Relaxed structures from a DFT study of these cases:
- bulk tetragonal (P4mm) PbTiO3; at -2% biaxial strain in its (001) plane
- bulk cubic perovskite SrRuO3; stress-free
- a shorted capacitor of tetragonal (P4mm) PbTiO3 (001) between RuO2-ended SrRuO3(001) electrodes; 17 cation planes thick, ending in PbO, at -2% biaxial strain, cubic perovskite SrRuO3 strained to fit the film, abrupt single-domain model

They can include metastable forms, forms that only their symmetry keeps from distorting, and reference structures, such as a clean host or a free molecule. Many lattices were held, and may come from another functional. Learned potentials proposed many of the starting structures, and made any amorphous part.

A periodic stack of film and electrode (36 O, 9 Pb, 4 Ru, 3 Sr and 8 Ti atoms), relaxed in r2SCAN+rVV10 with its third lattice vector free:
60
Lattice="3.8009 0 0 0 3.8009 0 0 0 51.0872" pbc="T T T"
Pb 0 0 0.135
O 1.9 0 1.819
O 0 1.9 1.819
Ti 1.9 1.9 2.196
O 1.9 1.9 3.98
Pb 0 0 4.468
O 1.9 0 6.139
O 0 1.9 6.139
Ti 1.9 1.9 6.52
O 1.9 1.9 8.306
Pb 0 0 8.8
O 1.9 0 10.472
O 0 1.9 10.472
Ti 1.9 1.9 10.853
O 1.9 1.9 12.639
Pb 0 0 13.13
O 1.9 0 14.8
O 0 1.9 14.8
Ti 1.9 1.9 15.181
O 1.9 1.9 16.965
Pb 0 0 17.449
O 1.9 0 19.115
O 0 1.9 19.115
Ti 1.9 1.9 19.494
O 1.9 1.9 21.277
Pb 0 0 21.762
O 1.9 0 23.427
O 0 1.9 23.427
Ti 1.9 1.9 23.806
O 1.9 1.9 25.59
Pb 0 0 26.078
O 1.9 0 27.745
O 0 1.9 27.745
Ti 1.9 1.9 28.124
O 1.9 1.9 29.909
Pb 0 0 30.382
O 1.9 0 32.042
O 0 1.9 32.042
Ti 1.9 1.9 32.412
O 1.9 1.9 34.212
Pb 0 0 34.633
O 1.9 0 36.268
O 0 1.9 36.268
Ru 1.9 1.9 36.454
O 1.9 1.9 38.449
Sr 0 0 38.578
O 1.9 0 40.493
O 0 1.9 40.493
Ru 1.9 1.9 40.546
O 1.9 1.9 42.548
Sr 0 0 42.616
O 1.9 0 44.595
O 0 1.9 44.595
Ru 1.9 1.9 44.662
O 1.9 1.9 46.639
Sr 0 0 46.778
O 1.9 0 48.685
O 0 1.9 48.685
Ru 1.9 1.9 48.827
O 1.9 1.9 50.749
